Relaxed surfaces of Co6O12H5 (P21/m)

Miller indices refer to the conventional cell with roughly a = 9.3 Å, b = 8.5 Å, c = 4.3 Å, beta = 89.5°. A slab's termination, or an adsorbate's site, needn't be the most stable one. Unless it was free, the lattice is the bulk crystal's, which may come from another functional.

A (101) slab (24 Co, 20 H and 48 O atoms), relaxed in r2SCAN with the first 46 atoms held:
92
Lattice="8.4752 0 0 0 10.2158 0 0 0 22.6797" pbc="T T F"
O 6.356 9.84 8.365
Co 0.737 2.933 8.509
Co 3.5 2.933 8.509
Co 6.356 2.917 8.52
O 0.708 9.848 8.541
O 3.529 9.848 8.541
O 0.696 6.058 8.733
O 3.541 6.058 8.733
O 6.356 6.117 8.724
Co 0.713 7.927 8.728
Co 3.525 7.927 8.728
Co 6.356 8.009 8.705
O 2.119 1.855 9.125
O 4.938 1.863 9.138
O 7.775 1.863 9.138
H 0.703 10.146 9.517
H 3.535 10.146 9.517
H 0.721 4.917 9.738
H 3.516 4.917 9.738
H 6.356 4.963 9.713
O 2.119 7.969 10.05
O 4.942 8.017 10.028
O 7.77 8.017 10.028
O 6.356 4.036 10.135
O 0.705 3.988 10.156
O 3.533 3.988 10.156
H 4.959 7.088 10.447
H 7.754 7.088 10.447
H 2.119 7.042 10.472
H 4.94 1.86 10.667
H 7.772 1.86 10.667
O 0.7 10.143 11.047
O 3.537 10.143 11.047
O 6.356 10.15 11.059
Co 2.119 3.996 11.479
Co 4.95 4.078 11.457
Co 7.763 4.078 11.457
O 2.119 5.888 11.461
O 4.934 5.948 11.452
O 7.779 5.948 11.452
O 4.946 2.157 11.643
O 7.767 2.157 11.643
Co 2.119 9.089 11.665
Co 4.975 9.073 11.676
Co 7.738 9.073 11.676
O 2.119 2.166 11.819
H 6.357 6.58 5.725
H 0.755 6.53 5.754
H 3.484 6.535 5.758
O 6.357 5.762 6.237
O 0.705 5.706 6.256
O 3.533 5.708 6.256
H 4.907 3.624 6.756
H 7.806 3.624 6.756
O 0.692 1.664 7.082
O 3.546 1.664 7.082
O 6.356 1.689 7.092
Co 2.119 5.791 7.526
Co 4.948 5.899 7.508
Co 7.766 5.899 7.508
O 2.119 7.669 7.515
O 4.93 7.755 7.501
O 7.783 7.755 7.501
O 4.943 3.941 7.675
O 7.77 3.941 7.675
Co 2.119 0.677 7.755
Co 4.966 0.652 7.791
Co 7.747 0.652 7.791
O 2.119 3.961 7.843
O 6.356 8.044 12.341
Co 0.728 1.138 12.394
Co 3.509 1.138 12.394
Co 6.356 1.113 12.429
O 0.705 8.065 12.51
O 3.532 8.065 12.51
O 0.693 4.25 12.683
O 3.545 4.25 12.684
O 6.356 4.336 12.67
Co 0.71 6.107 12.677
Co 3.528 6.107 12.677
Co 6.356 6.215 12.658
O 2.119 0.101 13.093
O 4.93 0.126 13.103
O 7.783 0.126 13.102
H 0.669 8.381 13.429
H 3.568 8.382 13.429
O 2.119 6.244 13.947
O 4.943 6.296 13.929
O 7.77 6.299 13.928
H 4.991 5.469 14.426
H 7.721 5.476 14.431
H 2.119 5.426 14.459

A (101) slab with H added as an adsorbate (24 Co, 21 H and 48 O atoms, net moment 1 μB), relaxed in r2SCAN with the first 23 atoms held:
93
Lattice="8.4752 0 0 0 10.2158 0 0 0 22.6797" pbc="T T F"
H 6.357 6.58 5.723
H 0.755 6.53 5.752
H 3.484 6.535 5.755
O 6.357 5.762 6.235
O 0.705 5.706 6.253
O 3.533 5.708 6.253
H 4.907 3.624 6.754
H 7.806 3.624 6.753
O 0.692 1.664 7.08
O 3.546 1.664 7.08
O 6.356 1.689 7.089
Co 2.119 5.791 7.524
Co 4.948 5.899 7.505
Co 7.766 5.899 7.505
O 2.119 7.669 7.512
O 4.93 7.755 7.499
O 7.783 7.755 7.499
O 4.943 3.941 7.672
O 7.77 3.941 7.672
Co 2.119 0.677 7.753
Co 4.966 0.652 7.789
Co 7.747 0.652 7.788
O 2.119 3.961 7.841
O 6.356 9.792 8.284
Co 0.742 2.933 8.504
Co 3.495 2.935 8.503
Co 6.359 2.921 8.507
O 3.529 9.849 8.547
O 0.709 9.851 8.555
O 0.697 6.066 8.74
O 3.541 6.065 8.739
O 6.357 6.144 8.723
Co 0.713 7.926 8.718
Co 3.526 7.924 8.715
Co 6.355 8.015 8.685
O 2.119 1.868 9.125
O 4.946 1.883 9.146
O 7.768 1.881 9.147
H 0.712 10.124 9.537
H 3.522 10.121 9.533
H 0.724 4.928 9.73
H 3.515 4.93 9.728
H 6.361 4.972 9.704
O 4.943 8.01 10.034
O 7.768 8.014 10.049
O 0.707 3.996 10.146
O 3.532 3.997 10.144
O 6.361 4.039 10.11
O 2.121 7.975 10.062
H 4.965 7.073 10.444
H 2.121 7.039 10.481
H 7.748 7.071 10.46
H 4.933 1.893 10.578
H 7.792 1.889 10.644
O 0.689 10.117 11.05
O 3.538 10.121 11.023
O 6.364 10.118 11.031
O 2.124 5.905 11.441
O 4.941 5.944 11.438
O 7.775 5.946 11.435
Co 2.118 4.027 11.49
Co 4.948 4.086 11.461
Co 7.772 4.084 11.466
O 4.944 2.156 11.584
O 7.782 2.157 11.633
Co 7.735 9.05 11.658
Co 2.126 9.094 11.668
Co 4.977 9.073 11.664
O 2.131 2.221 11.893
Co 6.311 1.144 12.364
Co 0.79 1.179 12.394
Co 3.52 1.15 12.385
O 6.35 8.033 12.351
O 0.717 8.055 12.499
O 3.542 8.074 12.51
O 0.69 4.267 12.696
O 3.553 4.268 12.694
O 6.36 4.343 12.666
Co 0.715 6.111 12.662
Co 3.53 6.118 12.667
Co 6.356 6.211 12.65
O 2.136 0.108 13.097
O 4.952 0.135 13.086
O 7.718 0.104 13.161
H 0.744 8.315 13.432
H 3.584 8.388 13.429
O 2.119 6.254 13.94
O 4.949 6.291 13.929
O 7.772 6.319 13.923
H 7.531 9.927 14.024
H 2.122 5.426 14.436
H 4.985 5.441 14.389
H 7.729 5.498 14.43

A (101) slab with H added as an adsorbate (24 Co, 21 H and 48 O atoms, net moment 1.1 μB), relaxed in r2SCAN with the first 23 atoms held:
93
Lattice="8.4752 0 0 0 10.2158 0 0 0 22.6797" pbc="T T F"
H 6.357 6.58 5.723
H 0.755 6.53 5.752
H 3.484 6.535 5.755
O 6.357 5.762 6.235
O 0.705 5.706 6.253
O 3.533 5.708 6.253
H 4.907 3.624 6.754
H 7.806 3.624 6.753
O 0.692 1.664 7.08
O 3.546 1.664 7.08
O 6.356 1.689 7.089
Co 2.119 5.791 7.524
Co 4.948 5.899 7.505
Co 7.766 5.899 7.505
O 2.119 7.669 7.512
O 4.93 7.755 7.499
O 7.783 7.755 7.499
O 4.943 3.941 7.672
O 7.77 3.941 7.672
Co 2.119 0.677 7.753
Co 4.966 0.652 7.789
Co 7.747 0.652 7.788
O 2.119 3.961 7.841
O 6.357 9.791 8.282
Co 0.739 2.934 8.503
Co 3.499 2.935 8.503
Co 6.356 2.922 8.507
O 0.71 9.849 8.547
O 3.528 9.849 8.548
O 0.699 6.062 8.741
O 3.539 6.062 8.741
O 6.356 6.136 8.724
Co 0.709 7.925 8.716
Co 3.528 7.925 8.717
Co 6.357 8.012 8.685
O 2.119 1.875 9.129
O 4.945 1.886 9.144
O 7.768 1.886 9.143
H 0.722 10.132 9.531
H 3.516 10.132 9.531
H 0.725 4.959 9.722
H 3.513 4.96 9.722
H 6.356 4.981 9.71
O 4.95 8.013 10.031
O 7.764 8.013 10.032
O 6.356 4.048 10.127
O 2.119 7.979 10.064
O 0.704 4.021 10.155
O 3.533 4.022 10.156
H 2.119 7.048 10.478
H 4.971 7.079 10.451
H 7.743 7.079 10.451
H 4.936 1.898 10.607
H 7.776 1.898 10.607
O 0.72 10.148 11.016
O 3.518 10.148 11.016
O 6.356 10.137 11.001
Co 4.913 4.093 11.45
Co 7.799 4.095 11.449
Co 2.119 4.024 11.511
O 2.119 5.891 11.457
O 4.945 5.958 11.451
O 7.768 5.959 11.451
O 4.93 2.175 11.597
O 7.782 2.175 11.597
Co 4.978 9.088 11.64
Co 7.735 9.089 11.641
Co 2.119 9.109 11.665
O 2.119 2.229 11.894
Co 6.356 1.115 12.369
Co 0.729 1.156 12.369
Co 3.508 1.156 12.37
O 6.356 8.128 12.419
O 0.705 8.091 12.494
O 3.533 8.09 12.494
O 0.687 4.283 12.703
O 3.55 4.283 12.704
O 6.357 4.299 12.717
Co 0.709 6.147 12.673
Co 3.528 6.147 12.673
Co 6.356 6.292 12.663
O 2.118 0.125 13.084
O 4.93 0.162 13.069
O 7.782 0.161 13.07
H 0.632 8.402 13.412
H 3.606 8.402 13.412
H 6.364 3.802 13.544
O 2.119 6.28 13.947
O 4.926 6.441 13.928
O 7.787 6.442 13.926
H 2.119 5.443 14.428
H 4.945 5.731 14.578
H 7.767 5.739 14.585

A (101) slab with H added as an adsorbate (24 Co, 21 H and 48 O atoms, net moment 1 μB), relaxed in r2SCAN with the first 23 atoms held:
93
Lattice="8.4752 0 0 0 10.2158 0 0 0 22.6797" pbc="T T F"
H 6.357 6.58 5.723
H 0.755 6.53 5.752
H 3.484 6.535 5.755
O 6.357 5.762 6.235
O 0.705 5.706 6.253
O 3.533 5.708 6.253
H 4.907 3.624 6.754
H 7.806 3.624 6.753
O 0.692 1.664 7.08
O 3.546 1.664 7.08
O 6.356 1.689 7.089
Co 2.119 5.791 7.524
Co 4.948 5.899 7.505
Co 7.766 5.899 7.505
O 2.119 7.669 7.512
O 4.93 7.755 7.499
O 7.783 7.755 7.499
O 4.943 3.941 7.672
O 7.77 3.941 7.672
Co 2.119 0.677 7.753
Co 4.966 0.652 7.789
Co 7.747 0.652 7.788
O 2.119 3.961 7.841
O 6.357 9.791 8.279
Co 0.743 2.932 8.505
Co 3.495 2.933 8.505
Co 6.353 2.921 8.507
O 3.528 9.853 8.548
O 0.71 9.855 8.554
O 0.698 6.063 8.741
O 3.54 6.064 8.741
O 6.357 6.138 8.727
Co 0.712 7.927 8.714
Co 3.525 7.926 8.712
Co 6.357 8.015 8.681
O 2.119 1.862 9.122
O 4.946 1.882 9.143
O 7.765 1.883 9.145
H 0.714 10.137 9.536
H 3.526 10.127 9.534
H 0.728 4.945 9.726
H 3.507 4.926 9.74
H 6.348 4.997 9.698
O 4.945 8.017 10.023
O 7.771 8.022 10.024
O 6.344 4.061 10.122
O 2.117 7.982 10.053
O 0.712 4.011 10.159
O 3.524 3.995 10.164
H 4.96 7.084 10.434
H 7.752 7.089 10.438
H 2.119 7.051 10.48
H 4.946 1.895 10.62
H 7.776 1.901 10.646
O 0.697 10.147 11.038
O 3.547 10.122 11.021
O 6.354 10.151 11.026
Co 4.981 4.094 11.449
O 7.773 5.957 11.442
Co 2.074 4.036 11.486
Co 7.763 4.1 11.48
O 2.126 5.932 11.465
O 4.925 5.959 11.456
O 4.949 2.171 11.607
O 7.77 2.173 11.628
Co 2.113 9.101 11.658
Co 4.987 9.079 11.661
Co 7.729 9.087 11.665
O 2.112 2.247 12.005
O 6.365 8.07 12.319
Co 0.722 1.144 12.397
Co 3.497 1.135 12.358
Co 6.354 1.116 12.388
O 0.69 8.095 12.508
O 3.535 8.084 12.504
Co 6.359 6.239 12.649
O 0.681 4.302 12.707
O 3.545 4.291 12.725
O 6.352 4.345 12.69
Co 0.702 6.155 12.673
Co 3.528 6.192 12.7
O 2.121 0.095 13.08
O 4.941 0.117 13.062
O 7.757 0.116 13.071
H 0.665 8.427 13.422
H 3.574 8.415 13.419
H 3.539 3.774 13.542
O 7.761 6.312 13.935
O 4.955 6.435 13.932
O 2.106 6.383 13.953
H 7.726 5.442 14.355
H 2.075 5.668 14.598
H 5.035 5.725 14.578

A (101) slab with H added as an adsorbate (24 Co, 21 H and 48 O atoms, net moment 1 μB), relaxed in r2SCAN with the first 23 atoms held:
93
Lattice="8.4752 0 0 0 10.2158 0 0 0 22.6797" pbc="T T F"
H 6.357 6.58 5.723
H 0.755 6.53 5.752
H 3.484 6.535 5.755
O 6.357 5.762 6.235
O 0.705 5.706 6.253
O 3.533 5.708 6.253
H 4.907 3.624 6.754
H 7.806 3.624 6.753
O 0.692 1.664 7.08
O 3.546 1.664 7.08
O 6.356 1.689 7.089
Co 2.119 5.791 7.524
Co 4.948 5.899 7.505
Co 7.766 5.899 7.505
O 2.119 7.669 7.512
O 4.93 7.755 7.499
O 7.783 7.755 7.499
O 4.943 3.941 7.672
O 7.77 3.941 7.672
Co 2.119 0.677 7.753
Co 4.966 0.652 7.789
Co 7.747 0.652 7.788
O 2.119 3.961 7.841
O 6.357 9.792 8.286
Co 0.743 2.933 8.502
Co 3.495 2.933 8.502
Co 6.356 2.92 8.507
O 0.71 9.849 8.546
O 3.528 9.848 8.546
O 0.698 6.065 8.74
O 3.539 6.064 8.74
O 6.356 6.144 8.722
Co 0.708 7.923 8.718
Co 3.529 7.923 8.719
Co 6.357 8.015 8.689
O 2.119 1.862 9.119
O 4.945 1.882 9.142
O 7.768 1.882 9.142
H 0.716 10.132 9.524
H 3.522 10.132 9.525
H 0.728 4.933 9.73
H 3.509 4.932 9.73
H 6.356 4.974 9.711
O 0.712 3.997 10.144
O 3.524 3.997 10.145
O 6.356 4.04 10.111
O 2.119 7.975 10.068
O 4.952 8.02 10.052
O 7.761 8.02 10.052
H 2.119 7.045 10.477
H 4.968 7.081 10.47
H 7.745 7.081 10.47
H 4.939 1.891 10.621
H 7.772 1.89 10.621
O 0.713 10.151 11.019
O 3.525 10.151 11.019
O 6.356 10.169 11.037
O 4.945 5.942 11.445
O 7.767 5.943 11.446
Co 2.118 4.01 11.499
Co 4.95 4.082 11.463
Co 7.762 4.082 11.463
O 2.118 5.876 11.462
O 4.941 2.166 11.607
O 7.771 2.166 11.607
Co 2.119 9.11 11.664
Co 4.953 9.13 11.658
Co 7.76 9.131 11.656
O 2.118 2.239 11.895
Co 6.356 1.145 12.391
Co 0.727 1.165 12.384
Co 3.51 1.165 12.384
O 0.707 8.09 12.508
O 3.531 8.09 12.509
O 6.356 8.106 12.516
O 0.688 4.27 12.692
O 3.548 4.27 12.692
O 6.356 4.274 12.685
Co 0.703 6.122 12.672
Co 3.534 6.122 12.672
Co 6.356 6.135 12.677
O 2.118 0.126 13.088
O 4.939 0.151 13.092
O 7.773 0.15 13.092
H 0.703 8.407 13.427
H 3.535 8.406 13.428
H 6.361 8.432 13.431
O 2.118 6.268 13.942
O 4.94 6.289 13.943
O 7.771 6.291 13.943
H 2.119 5.449 14.453
H 4.941 5.479 14.468
H 7.771 5.482 14.47

A (101) slab (24 Co, 20 H and 48 O atoms), relaxed in r2SCAN with the first 23 atoms held:
92
Lattice="8.4752 0 0 0 10.2158 0 0 0 22.6797" pbc="T T F"
H 6.357 6.58 5.723
H 0.755 6.53 5.752
H 3.484 6.535 5.755
O 6.357 5.762 6.235
O 0.705 5.706 6.253
O 3.533 5.708 6.253
H 4.907 3.624 6.754
H 7.806 3.624 6.753
O 0.692 1.664 7.08
O 3.546 1.664 7.08
O 6.356 1.689 7.089
Co 2.119 5.791 7.524
Co 4.948 5.899 7.505
Co 7.766 5.899 7.505
O 2.119 7.669 7.512
O 4.93 7.755 7.499
O 7.783 7.755 7.499
O 4.943 3.941 7.672
O 7.77 3.941 7.672
Co 2.119 0.677 7.753
Co 4.966 0.652 7.789
Co 7.747 0.652 7.788
O 2.119 3.961 7.841
O 6.357 9.793 8.285
Co 0.741 2.933 8.504
Co 3.496 2.933 8.505
Co 6.356 2.92 8.508
O 0.71 9.849 8.55
O 3.528 9.849 8.55
O 0.699 6.064 8.74
O 3.539 6.064 8.741
O 6.356 6.144 8.722
Co 0.711 7.924 8.716
Co 3.527 7.924 8.717
Co 6.357 8.015 8.685
O 2.119 1.87 9.128
O 4.946 1.882 9.144
O 7.767 1.882 9.143
H 0.717 10.129 9.531
H 3.521 10.129 9.531
H 0.732 4.93 9.734
H 3.506 4.93 9.734
H 6.356 4.977 9.705
O 4.945 8.019 10.033
O 7.769 8.019 10.033
O 0.71 3.996 10.15
O 6.356 4.045 10.114
O 2.119 7.973 10.069
O 3.527 3.996 10.15
H 4.964 7.083 10.448
H 7.749 7.083 10.448
H 2.119 7.041 10.475
H 4.945 1.897 10.632
H 7.768 1.897 10.632
O 0.712 10.135 11.032
O 3.526 10.135 11.032
O 6.356 10.14 11.032
O 4.936 5.955 11.436
O 7.777 5.955 11.436
Co 2.119 4.006 11.505
Co 4.948 4.097 11.467
Co 7.764 4.096 11.467
O 2.119 5.875 11.457
O 4.945 2.171 11.616
O 7.767 2.171 11.616
Co 2.119 9.099 11.677
Co 4.978 9.083 11.669
Co 7.735 9.083 11.669
O 2.119 2.229 11.897
O 6.357 8.061 12.338
Co 6.356 1.125 12.394
Co 0.725 1.153 12.383
Co 3.513 1.153 12.383
O 0.702 8.079 12.515
O 3.536 8.079 12.515
Co 6.356 6.232 12.648
O 0.686 4.273 12.696
O 3.551 4.273 12.696
O 6.356 4.355 12.674
Co 0.708 6.124 12.671
Co 3.53 6.125 12.671
O 2.119 0.121 13.091
O 4.935 0.141 13.081
O 7.777 0.141 13.082
H 0.66 8.39 13.435
H 3.578 8.39 13.435
O 2.119 6.265 13.94
O 4.944 6.324 13.92
O 7.768 6.323 13.92
H 4.991 5.501 14.424
H 7.721 5.5 14.424
H 2.119 5.449 14.456
